Relaxed structures: ZrGe2O6

In ZrGe2O6, every Zr atom was replaced by Ti or Sn. Each began in the structure of ZrGe2O6, and the atoms and the lattice relaxed within its symmetry.

ZrGe2O6 (P-31m), relaxed in WC (Quantum ESPRESSO):
{"group": "P-31m", "cell": {"a": 4.885, "c": 4.569}, "sites": [["Ge", "2d", "1/3", "2/3", 0.5], ["O", "6k", 0, 0.3516, 0.2715], ["Zr", "1a", 0, 0, 0]]}

ZrGe2O6 (P-31m), relaxed in r2SCAN+D3(BJ) (our DFT code):
{"group": "P-31m", "cell": {"a": 4.862, "c": 4.565}, "sites": [["Ge", "2d", "1/3", "2/3", 0.5], ["O", "6k", 0, 0.353, 0.2732], ["Zr", "1a", 0, 0, 0]]}

ZrGe2O6 (P-31m), relaxed in LDA (SIESTA):
{"group": "P-31m", "cell": {"a": 4.882, "c": 4.521}, "sites": [["Ge", "2d", "1/3", "2/3", 0.5], ["O", "6k", 0, 0.3519, 0.2683], ["Zr", "1a", 0, 0, 0]]}

TiGe2O6 (P-31m), relaxed in WC (Quantum ESPRESSO):
{"group": "P-31m", "cell": {"a": 4.82, "c": 4.305}, "sites": [["Ge", "2d", "1/3", "2/3", 0.5], ["O", "6k", 0, 0.3395, 0.2602], ["Ti", "1a", 0, 0, 0]]}

TiGe2O6 (P-31m), relaxed in r2SCAN+D3(BJ) (our DFT code):
{"group": "P-31m", "cell": {"a": 4.794, "c": 4.299}, "sites": [["Ge", "2d", "1/3", "2/3", 0.5], ["O", "6k", 0, 0.3408, 0.2617], ["Ti", "1a", 0, 0, 0]]}

SnGe2O6 (P-31m), relaxed in WC (Quantum ESPRESSO):
{"group": "P-31m", "cell": {"a": 4.905, "c": 4.433}, "sites": [["Ge", "2d", "1/3", "2/3", 0.5], ["O", "6k", 0, 0.3545, 0.2672], ["Sn", "1a", 0, 0, 0]]}

SnGe2O6 (P-31m), relaxed in r2SCAN+D3(BJ) (our DFT code):
{"group": "P-31m", "cell": {"a": 4.864, "c": 4.411}, "sites": [["Ge", "2d", "1/3", "2/3", 0.5], ["O", "6k", 0, 0.3529, 0.268], ["Sn", "1a", 0, 0, 0]]}

SnGe2O6 (P-31m), relaxed in LDA (SIESTA):
{"group": "P-31m", "cell": {"a": 4.91, "c": 4.384}, "sites": [["Ge", "2d", "1/3", "2/3", 0.5], ["O", "6k", 0, 0.3565, 0.2634], ["Sn", "1a", 0, 0, 0]]}

TiGe2O6 (P-31m), held on the lattice of ZrGe2O6, relaxed in WC (Quantum ESPRESSO):
{"group": "P-31m", "cell": {"a": 4.885, "c": 4.569}, "sites": [["Ge", "2d", "1/3", "2/3", 0.5], ["O", "6k", 0, 0.3381, 0.2666], ["Ti", "1a", 0, 0, 0]]}

TiGe2O6 (P-31m), held on the lattice of ZrGe2O6, relaxed in r2SCAN+D3(BJ) (our DFT code):
{"group": "P-31m", "cell": {"a": 4.862, "c": 4.565}, "sites": [["Ge", "2d", "1/3", "2/3", 0.5], ["O", "6k", 0, 0.3398, 0.2685], ["Ti", "1a", 0, 0, 0]]}

TiGe2O6 (P-31m), held on the lattice of ZrGe2O6, relaxed in LDA (SIESTA):
{"group": "P-31m", "cell": {"a": 4.882, "c": 4.521}, "sites": [["Ge", "2d", "1/3", "2/3", 0.5], ["O", "6k", 0, 0.3375, 0.2634], ["Ti", "1a", 0, 0, 0]]}
